Relaxed structures from a DFT study of these cases:
- the reaction Hf* + 4 F* + 3 Hhfac(g) → HfF(hfac)3(g) + 3 HF(g) at the added Hf atom (originally bonded to 6 F) on HfF4(100) with one added HfF4 unit
- the added Hf atom (originally bonded to 6 F) carrying 3 hfac (the surface has 3 F fewer) on HfF4(100) with one added HfF4 unit
- the added Hf atom (originally bonded to 6 F) carrying 2 hfac (the surface has 2 F fewer) on HfF4(100) with one added HfF4 unit
- the reaction Hf* + 4 F* → HfF4(g) at the added Hf atom (originally bonded to 6 F) on HfF4(100) with one added HfF4 unit
- the reaction Hf(hfac)3* + F* → HfF(hfac)3(g) at the added Hf atom (originally bonded to 6 F) on HfF4(100) with one added HfF4 unit
- the reaction Hf(hfac)2* + F* + Hhfac(g) → Hf(hfac)3* + HF(g) at the added Hf atom (originally bonded to 6 F) on HfF4(100) with one added HfF4 unit
- the etch reaction HfF4(s) + 3 Hhfac(g) → HfF(hfac)3(g) + 3 HF(g) of bulk HfF4 (C2/c)

They can include metastable forms and reference structures, such as a clean host or a free molecule. Learned potentials proposed many of the starting structures, and made any amorphous part.

A slab (C15F147H3Hf33O6), relaxed in r2SCAN+rVV10 with the first 54 atoms held:
204
Lattice="12.5099 0 0 -3.1301 12.1119 0 0 0 35" pbc="T T F"
F 6.862 3.337 6
F -0.847 4.198 6.009
F -0.958 9.393 6
F 3.844 10.254 6.009
F 12.185 1.041 6.611
F 3.534 3.062 6.595
F 4.365 7.097 6.611
F 8.224 9.118 6.595
F 9.27 5.714 6.898
F 1.45 11.769 6.898
F 7.005 0.626 7.086
F -0.815 6.682 7.086
F 9.272 3.13 7.294
F 1.452 9.186 7.294
Hf 7.364 2.529 7.61
Hf 10.753 4.718 7.566
Hf -0.456 8.585 7.61
Hf 2.933 10.774 7.566
F 1.586 2.205 8.095
F 6.276 8.261 8.095
F 4.196 5.037 8.199
F 8.885 11.093 8.199
F 5.468 2.561 8.308
F 10.158 8.617 8.308
F 11.482 2.902 8.389
F 3.661 8.958 8.389
Hf -0.117 1.059 8.47
Hf 3.429 3.119 8.461
Hf 4.573 7.115 8.47
Hf 8.118 9.175 8.461
F 7.421 4.031 8.985
F -0.319 5.206 9.028
F -0.399 10.087 8.985
F 4.371 11.262 9.028
F 1.973 4.347 9.243
F 6.662 10.404 9.243
F 10.512 0.708 9.254
F 3.602 1.217 9.28
F 8.157 1.512 9.276
F 6.129 6.044 9.302
F 2.691 6.764 9.254
F 8.292 7.274 9.28
F 0.337 7.568 9.277
F -1.691 12.1 9.302
F 9.638 5.04 9.384
F 1.818 11.096 9.384
F 0.243 1.979 10.409
F 4.248 3.604 10.396
Hf 7.881 5.522 10.368
Hf 1.084 5.927 10.354
F 4.932 8.034 10.409
F 8.938 9.661 10.396
Hf 0.06 11.578 10.368
Hf 5.774 11.983 10.354
F 7.158 0.301 11.415
F 6.274 4.603 11.41
F 2.774 5.403 11.431
F -0.662 6.37 11.412
F 5.299 10.256 11.446
F -1.528 10.656 11.409
F 7.465 11.454 11.414
F 4.67 0.378 11.512
F 2.293 0.931 11.511
F 9.444 1.51 11.523
F 8.641 3.913 11.463
F 0.608 4.208 11.467
F 9.353 6.463 11.486
F 6.974 6.976 11.518
F 1.616 7.573 11.51
F 0.85 9.969 11.466
F 0.001 0.392 12.326
Hf 0.914 2.271 12.332
Hf 4.386 4.425 12.316
Hf 5.608 8.331 12.337
Hf 9.075 10.486 12.308
F 2.78 3.09 12.368
F 4.687 6.445 12.365
F 7.479 9.137 12.36
F 5.164 2.567 12.742
F 11.433 2.576 12.719
F 3.604 8.622 12.72
F 9.865 8.629 12.723
F 10.32 4.755 13.023
Hf 5.975 0.707 13.121
F 7.551 2.07 13.082
Hf 9.432 2.868 13.127
Hf 10.638 6.766 13.098
F -0.259 8.106 13.122
Hf 1.613 8.924 13.124
F 2.537 10.801 13.097
F 5.705 4.755 13.917
F -0.25 5.747 13.945
F 5.594 9.683 13.922
F -2.123 10.822 13.909
F 4.047 0.526 13.991
F 1.609 1.211 14.006
F 0.917 3.601 13.974
F 8.081 4.158 14.046
F 3.182 4.868 14.027
F 8.703 6.554 13.975
F 1.916 7.002 13.985
F 6.322 7.281 14.022
F 0.275 10.251 13.996
F 7.871 10.973 13.963
F 4.494 11.859 13.958
F 9.741 1.006 14.057
F 10.211 3.255 15.015
F -1.778 7.501 15.022
F 6.104 1.459 15.063
Hf 1.407 5.287 15.063
Hf 7.15 5.682 15.093
F 2.333 9.213 15.062
Hf 6.151 11.318 15.106
Hf -0.66 11.748 15.077
F 7.002 9.686 16.03
F 5.356 6.08 16.084
F 0.463 6.857 16.092
F -1.069 9.968 16.144
F 4.5 10.468 16.128
F 8.36 0.744 16.209
F 2.275 3.736 16.21
F 6.675 3.914 16.217
F -0.138 4.42 16.224
F 8.885 5.207 16.198
F 1.093 11.274 16.201
F -2.395 12.054 16.176
F 2.852 1.208 16.309
F 2.728 6.121 16.45
F 7.51 7.208 16.432
F 7.536 12.069 16.448
Hf -0.977 8.078 16.938
Hf 6.924 1.989 16.984
Hf 10.45 4.105 16.974
F 9.533 8.523 17.048
Hf 2.629 10.165 16.983
F 11.297 2.234 17.129
F 4.894 2.281 17.21
F 8.753 2.924 17.22
F 3.696 8.353 17.187
F 10.88 6.137 17.301
F 0.937 8.946 17.258
F 6.235 0.048 17.37
Hf 2.983 2.711 17.825
Hf 4.222 6.508 17.804
Hf 12.125 0.464 17.892
F 1.047 2 17.907
F 4.242 4.496 17.892
Hf 7.568 8.747 17.877
F 8.581 10.555 18.161
F 5.984 7.216 18.392
F 6.075 9.785 18.46
F 10.431 4.102 18.846
F -1.059 8.233 18.811
F 6.879 2.207 18.857
F 2.618 10.088 18.853
F 3.331 1.119 19.031
F -1.881 11.88 18.968
F 2.336 3.734 19.275
F 11.05 0.812 19.39
F 3.287 6.626 19.419
F 8.317 8.057 19.471
F 4.397 11.791 20.131
F 1.093 7.987 20.456
F -0.107 4.024 20.689
F 5.029 4.547 20.658
Hf 2.458 0.119 20.765
O -0.317 10.18 20.754
O 0.955 1.632 20.947
F 7.288 10.371 21.044
O 1.44 11.86 20.99
F -0.527 6.77 21.232
C -0.839 9.129 21.239
C 5.61 0.377 21.33
O -2.622 11.29 21.32
C 3.785 11.668 21.318
O 3.355 2.061 21.411
C 0.117 7.935 21.351
F 10.796 2.809 21.501
F 3.55 10.383 21.549
C 4.517 2.477 21.641
C 5.681 1.719 21.672
C -0.495 3.309 21.736
C -2.129 9.012 21.717
C 9.553 10.131 21.664
C 4.638 3.997 21.834
H 6.629 2.174 21.913
C 0.495 2.16 21.989
H 10.006 8.061 22.057
C 8.075 10.019 22.066
F 3.485 4.548 22.186
F 7.764 0.007 22.258
F 7.741 8.785 22.453
F 0.677 7.97 22.579
F 5.564 4.31 22.747
F -0.581 4.123 22.8
O 2.367 0.099 22.851
F 7.828 10.856 23.087
C 0.768 1.801 23.313
C 1.66 0.797 23.644
H 0.266 2.331 24.106
C 1.887 0.429 25.112
F -1.536 11.249 25.303
F 3.173 0.618 25.434
F 1.137 1.156 25.945

A slab (C15F147H3Hf33O6), relaxed in r2SCAN+rVV10 with the first 54 atoms held:
204
Lattice="12.5099 0 0 -3.1301 12.1119 0 0 0 35" pbc="T T F"
F 6.862 3.337 6
F -0.847 4.198 6.009
F -0.958 9.393 6
F 3.844 10.254 6.009
F 12.185 1.041 6.611
F 3.534 3.062 6.595
F 4.365 7.097 6.611
F 8.224 9.118 6.595
F 9.27 5.714 6.898
F 1.45 11.769 6.898
F 7.005 0.626 7.086
F -0.815 6.682 7.086
F 9.272 3.13 7.294
F 1.452 9.186 7.294
Hf 7.364 2.529 7.61
Hf 10.753 4.718 7.566
Hf -0.456 8.585 7.61
Hf 2.933 10.774 7.566
F 1.586 2.205 8.095
F 6.276 8.261 8.095
F 4.196 5.037 8.199
F 8.885 11.093 8.199
F 5.468 2.561 8.308
F 10.158 8.617 8.308
F 11.482 2.902 8.389
F 3.661 8.958 8.389
Hf -0.117 1.059 8.47
Hf 3.429 3.119 8.461
Hf 4.573 7.115 8.47
Hf 8.118 9.175 8.461
F 7.421 4.031 8.985
F -0.319 5.206 9.028
F -0.399 10.087 8.985
F 4.371 11.262 9.028
F 1.973 4.347 9.243
F 6.662 10.404 9.243
F 10.512 0.708 9.254
F 3.602 1.217 9.28
F 8.157 1.512 9.276
F 6.129 6.044 9.302
F 2.691 6.764 9.254
F 8.292 7.274 9.28
F 0.337 7.568 9.277
F -1.691 12.1 9.302
F 9.638 5.04 9.384
F 1.818 11.096 9.384
F 0.243 1.979 10.409
F 4.248 3.604 10.396
Hf 7.881 5.522 10.368
Hf 1.084 5.927 10.354
F 4.932 8.034 10.409
F 8.938 9.661 10.396
Hf 0.06 11.578 10.368
Hf 5.774 11.983 10.354
F 7.158 0.301 11.416
F 6.275 4.602 11.41
F 2.774 5.403 11.431
F -0.662 6.371 11.41
F 5.299 10.256 11.446
F -1.528 10.656 11.409
F 7.465 11.454 11.414
F 4.669 0.378 11.513
F 2.293 0.931 11.511
F 9.445 1.51 11.522
F 8.643 3.914 11.464
F 0.608 4.208 11.468
F 9.354 6.463 11.486
F 6.975 6.975 11.518
F 1.615 7.573 11.51
F 0.85 9.968 11.465
F 0.001 0.392 12.327
Hf 0.914 2.271 12.332
Hf 4.386 4.425 12.316
Hf 5.608 8.331 12.337
Hf 9.075 10.486 12.308
F 2.779 3.089 12.366
F 4.687 6.445 12.364
F 7.48 9.137 12.36
F 5.164 2.567 12.741
F 11.433 2.577 12.72
F 3.605 8.622 12.72
F 9.866 8.629 12.722
F 10.319 4.755 13.028
Hf 5.974 0.707 13.122
F 7.551 2.069 13.082
Hf 9.431 2.867 13.127
Hf 10.639 6.766 13.098
F -0.259 8.106 13.123
Hf 1.613 8.924 13.124
F 2.537 10.801 13.093
F 5.704 4.756 13.917
F -0.245 5.747 13.938
F 5.595 9.684 13.922
F -2.122 10.822 13.909
F 4.048 0.527 13.994
F 1.61 1.21 14.006
F 0.919 3.599 13.975
F 8.079 4.158 14.044
F 3.182 4.866 14.027
F 8.701 6.555 13.973
F 1.918 7.003 13.986
F 6.321 7.282 14.022
F 0.277 10.253 13.995
F 7.872 10.972 13.964
F 4.491 11.859 13.961
F 9.741 1.003 14.053
F 10.206 3.249 15.017
F -1.778 7.497 15.021
F 6.104 1.463 15.063
Hf 1.407 5.287 15.062
Hf 7.15 5.683 15.091
F 2.336 9.215 15.06
Hf 6.152 11.318 15.107
Hf -0.66 11.748 15.079
F 7.005 9.687 16.029
F 5.356 6.081 16.084
F 0.461 6.854 16.092
F -1.069 9.966 16.141
F 4.503 10.468 16.13
F 8.36 0.746 16.207
F 2.269 3.74 16.219
F 6.675 3.915 16.217
F -0.143 4.421 16.217
F 8.886 5.207 16.196
F 1.092 11.274 16.202
F -2.395 12.054 16.177
F 2.851 1.207 16.314
F 2.73 6.125 16.445
F 7.511 7.208 16.432
F 7.536 12.07 16.45
Hf -0.977 8.076 16.938
Hf 6.924 1.989 16.983
Hf 10.449 4.104 16.975
F 9.534 8.524 17.048
Hf 2.629 10.165 16.981
F 11.298 2.236 17.132
F 4.894 2.28 17.213
F 8.752 2.925 17.222
F 3.696 8.355 17.19
F 10.879 6.136 17.304
F 0.938 8.943 17.251
F 6.236 0.048 17.367
Hf 2.984 2.709 17.831
Hf 4.221 6.508 17.803
Hf 12.126 0.464 17.896
F 1.047 2.001 17.913
F 4.239 4.496 17.89
Hf 7.568 8.746 17.877
F 8.58 10.555 18.162
F 5.983 7.216 18.393
F 6.073 9.783 18.456
F 10.428 4.103 18.847
F -1.054 8.23 18.811
F 6.881 2.205 18.856
F 2.606 10.09 18.851
F 3.333 1.121 19.042
F -1.879 11.881 18.968
F 2.351 3.723 19.293
F 11.049 0.814 19.391
F 3.28 6.625 19.414
F 8.316 8.052 19.469
F 4.392 11.783 20.119
F 1.082 7.986 20.484
F -0.111 4.019 20.681
F 5.012 4.547 20.659
Hf 2.452 0.116 20.775
O -0.331 10.175 20.763
O 0.952 1.633 20.949
F 7.274 10.368 21.023
O 1.431 11.85 21.007
F -0.562 6.767 21.204
C -0.858 9.127 21.247
C 5.606 0.373 21.319
O -2.636 11.293 21.311
C 3.782 11.665 21.308
O 3.348 2.05 21.435
C 0.088 7.925 21.358
F 10.79 2.82 21.515
F 3.548 10.38 21.544
C 5.682 1.72 21.639
C 4.514 2.472 21.637
C -0.496 3.314 21.737
C -2.149 9.016 21.724
C 9.535 10.136 21.661
C 4.632 3.992 21.836
H 6.634 2.18 21.855
C 0.49 2.162 21.99
H 9.981 8.067 22.066
C 8.054 10.028 22.055
F 7.762 0.008 22.243
F 3.481 4.538 22.201
F 7.718 8.798 22.451
F 0.622 7.932 22.597
F 5.565 4.303 22.742
F -0.568 4.136 22.795
O 2.345 0.088 22.858
F 7.799 10.877 23.063
C 0.756 1.799 23.315
C 1.64 0.79 23.649
H 0.254 2.333 24.106
C 1.859 0.42 25.118
F -1.58 11.243 25.308
F 3.146 0.594 25.442
F 1.115 1.156 25.948

A slab (C15F147H3Hf33O6), relaxed in r2SCAN+rVV10 with the first 54 atoms held:
204
Lattice="12.5099 0 0 -3.1301 12.1119 0 0 0 35" pbc="T T F"
F 6.862 3.337 6
F -0.847 4.198 6.009
F -0.958 9.393 6
F 3.844 10.254 6.009
F 12.185 1.041 6.611
F 3.534 3.062 6.595
F 4.365 7.097 6.611
F 8.224 9.118 6.595
F 9.27 5.714 6.898
F 1.45 11.769 6.898
F 7.005 0.626 7.086
F -0.815 6.682 7.086
F 9.272 3.13 7.294
F 1.452 9.186 7.294
Hf 7.364 2.529 7.61
Hf 10.753 4.718 7.566
Hf -0.456 8.585 7.61
Hf 2.933 10.774 7.566
F 1.586 2.205 8.095
F 6.276 8.261 8.095
F 4.196 5.037 8.199
F 8.885 11.093 8.199
F 5.468 2.561 8.308
F 10.158 8.617 8.308
F 11.482 2.902 8.389
F 3.661 8.958 8.389
Hf -0.117 1.059 8.47
Hf 3.429 3.119 8.461
Hf 4.573 7.115 8.47
Hf 8.118 9.175 8.461
F 7.421 4.031 8.985
F -0.319 5.206 9.028
F -0.399 10.087 8.985
F 4.371 11.262 9.028
F 1.973 4.347 9.243
F 6.662 10.404 9.243
F 10.512 0.708 9.254
F 3.602 1.217 9.28
F 8.157 1.512 9.276
F 6.129 6.044 9.302
F 2.691 6.764 9.254
F 8.292 7.274 9.28
F 0.337 7.568 9.277
F -1.691 12.1 9.302
F 9.638 5.04 9.384
F 1.818 11.096 9.384
F 0.243 1.979 10.409
F 4.248 3.604 10.396
Hf 7.881 5.522 10.368
Hf 1.084 5.927 10.354
F 4.932 8.034 10.409
F 8.938 9.661 10.396
Hf 0.06 11.578 10.368
Hf 5.774 11.983 10.354
F 7.157 0.312 11.4
F 6.267 4.62 11.407
F 2.776 5.403 11.429
F -0.661 6.371 11.428
F 0.875 9.95 11.428
F -1.526 10.652 11.414
F 7.457 11.45 11.423
F 4.681 0.382 11.479
F 2.292 0.928 11.518
F 9.45 1.515 11.522
F 8.634 3.919 11.477
F 0.606 4.21 11.47
F 9.357 6.456 11.501
F 6.973 6.983 11.505
F 1.607 7.56 11.522
F 5.292 10.258 11.452
F -0.006 0.387 12.32
Hf 0.911 2.273 12.327
Hf 4.38 4.431 12.318
Hf 5.602 8.332 12.329
Hf 9.072 10.481 12.317
F 2.776 3.09 12.368
F 4.68 6.453 12.381
F 7.473 9.136 12.358
F 5.185 2.586 12.691
F 11.436 2.571 12.734
F 3.595 8.629 12.708
F 9.868 8.62 12.733
F 10.322 4.745 13.03
Hf 5.963 0.723 13.096
F 7.554 2.082 13.07
Hf 9.436 2.864 13.139
Hf 10.652 6.759 13.115
Hf 1.609 8.925 13.127
F 2.527 10.818 13.105
F -0.256 8.093 13.164
F 0.236 10.315 13.831
F 3.999 0.632 13.882
F 5.719 4.757 13.911
F 5.564 9.662 13.938
F -2.145 10.82 13.914
F 4.496 11.875 13.905
F 9.737 1 14.048
F 1.57 1.224 14.008
F 0.913 3.597 13.985
F 3.188 4.844 14.047
F -0.274 5.728 13.99
F 8.739 6.547 13.988
F 1.894 6.972 13.998
F 6.361 7.281 13.991
F 7.832 10.933 13.984
F 8.092 4.154 14.077
F 6.095 1.498 15.026
Hf -0.618 11.786 15.014
F 10.199 3.242 15.054
Hf 1.416 5.245 15.105
Hf 7.161 5.691 15.076
F -1.775 7.554 15.075
F 2.302 9.199 15.062
Hf 6.085 11.322 15.085
F 1.274 11.296 15.837
F 5.359 6.152 16.027
F 0.399 6.794 16.106
F 6.84 9.715 16.139
F -0.877 9.949 16.074
F 4.379 10.551 16.088
F -2.391 11.983 16.118
F 8.329 0.786 16.193
F 6.686 3.988 16.243
F 8.942 5.256 16.223
F 2.885 1.168 16.311
F 2.251 3.707 16.291
F -0.192 4.412 16.267
F 7.581 7.261 16.347
F 2.717 6.169 16.425
F 7.518 12.101 16.364
Hf -0.952 8.106 16.947
Hf 6.873 2.024 16.97
Hf 10.437 4.109 17.031
Hf 2.538 10.199 17.012
F 4.867 2.389 17.144
F 3.716 8.401 17.145
F 9.58 8.615 17.116
F 11.221 2.209 17.221
F 1.105 8.716 17.246
F 6.141 0.132 17.331
F 8.724 2.966 17.263
F -1.615 6.255 17.504
Hf 12.098 0.389 17.786
Hf 4.231 6.543 17.758
F 1.023 1.826 17.894
F 4.118 4.582 17.885
Hf 7.537 8.664 17.882
Hf 2.975 2.647 17.994
F 8.26 10.567 18.18
F 0.959 10.901 18.225
F 6.099 7.009 18.313
F 5.955 9.438 18.634
F -1.98 11.364 18.622
F -0.901 9.016 18.706
F 3.046 0.82 18.863
F 6.869 2.176 18.857
F 10.478 4.126 18.905
O 3.318 10.242 18.905
F 1.955 3.855 19.05
F 5.347 11.909 19.152
F 3.394 6.852 19.424
F 11.413 0.762 19.515
F 8.386 8.032 19.45
O 4.271 2.765 19.749
Hf -0.312 11.031 19.844
F 5.895 4.825 19.939
C 3.772 10.356 20.07
C 4.912 11.376 20.292
O 1.039 9.467 20.443
O 1.632 0.373 20.934
C 4.808 2.905 20.85
F 7.544 0.263 21.048
F 5.942 10.846 20.956
O 1.042 12.039 21.035
C 5.573 4.231 21.092
O -1.534 9.86 21.072
F 0.244 2.612 21.201
C 1.98 9.188 21.232
C 3.28 9.683 21.182
C 0.568 0.3 21.604
F 6.694 4.032 21.786
F 4.791 5.071 21.788
C -2.589 10.03 21.752
F 1.281 7.045 21.873
F 9.841 7.66 21.879
C 4.363 0.732 22.006
C 4.748 2.049 21.975
C 9.308 11.243 22.009
C 0.045 1.656 22.097
H 3.902 9.608 22.062
F 11.259 1.609 22.411
C 1.579 8.244 22.379
F 8.021 8.746 22.353
C 9.36 8.766 22.42
H 8.396 11.288 22.582
H 5.057 2.483 22.915
F 0.496 8.713 23.012
F 0.732 1.981 23.214
F 2.556 8.093 23.281
C 4.204 0.06 23.38
F -0.128 11.575 23.442
F 2.008 11.22 23.547
F 9.701 8.781 23.725
F 4.297 0.912 24.399

A molecule (C15F19H3HfO6), relaxed in r2SCAN+rVV10:
44
C15F19H3HfO6
Hf -1.136 -0.3 0.602
F -2.771 -0.729 1.465
O -0.56 -2.107 1.573
C 0.396 -2.915 1.407
C 0.609 -3.861 2.595
F -0.498 -4.573 2.822
F 0.885 -3.148 3.693
F 1.62 -4.714 2.387
C 1.214 -3.015 0.288
C 0.97 -2.196 -0.809
C 1.809 -2.345 -2.084
F 1.015 -2.648 -3.119
F 2.74 -3.298 -1.976
F 2.423 -1.187 -2.356
O 0.086 -1.304 -0.895
H 1.997 -3.753 0.253
O -0.516 1.359 -0.663
C -0.62 1.566 -1.9
C 0.27 2.709 -2.401
F -0.049 3.846 -1.77
F 0.151 2.912 -3.717
F 1.552 2.431 -2.134
C -1.447 0.884 -2.786
C -2.301 -0.099 -2.301
C -3.268 -0.809 -3.258
F -3.151 -0.366 -4.515
F -4.529 -0.621 -2.863
F -3.017 -2.123 -3.254
O -2.396 -0.493 -1.106
H -1.46 1.148 -3.83
O -1.376 1.445 1.808
C -0.581 2.345 2.194
C -1.288 3.599 2.724
F -0.42 4.54 3.117
F -2.065 3.286 3.763
F -2.059 4.12 1.763
C 0.808 2.283 2.193
C 1.436 1.116 1.776
C 2.964 0.995 1.844
F 3.306 -0.01 2.659
F 3.546 2.113 2.29
F 3.448 0.727 0.626
O 0.874 0.077 1.339
H 1.389 3.114 2.556

A molecule (C15F19H3HfO6), relaxed in r2SCAN+rVV10:
44
C15F19H3HfO6
Hf -0.506 -0.55 0.386
F -2.131 -1.109 1.199
O -1.234 1.449 0.843
C -1.984 2.263 0.245
C -2.148 3.595 0.989
F -0.952 4.203 1.073
F -2.992 4.428 0.371
F -2.595 3.386 2.229
C -2.619 2.073 -0.977
C -2.445 0.876 -1.663
C -3.169 0.653 -2.999
F -3.924 1.702 -3.348
F -3.961 -0.421 -2.913
F -2.276 0.44 -3.971
O -1.727 -0.096 -1.316
H -3.247 2.846 -1.387
O 0.756 0.182 1.928
C 1.476 1.216 2.028
C 1.885 1.534 3.472
F 2.546 0.499 3.999
F 0.794 1.758 4.21
F 2.67 2.616 3.548
C 1.916 2.025 0.99
C 1.613 1.687 -0.328
C 2.149 2.553 -1.476
F 2.951 3.534 -1.047
F 2.83 1.805 -2.347
F 1.115 3.113 -2.122
O 0.917 0.712 -0.711
H 2.535 2.881 1.2
O 0.132 -1.867 -1.159
C 0.589 -3.043 -1.242
C 0.826 -3.503 -2.686
F -0.318 -3.459 -3.373
F 1.303 -4.752 -2.743
F 1.707 -2.691 -3.281
C 0.878 -3.89 -0.183
C 0.686 -3.42 1.115
C 1.03 -4.315 2.314
F 1.466 -5.522 1.93
F -0.047 -4.485 3.084
F 1.988 -3.739 3.047
O 0.256 -2.284 1.435
H 1.26 -4.881 -0.36
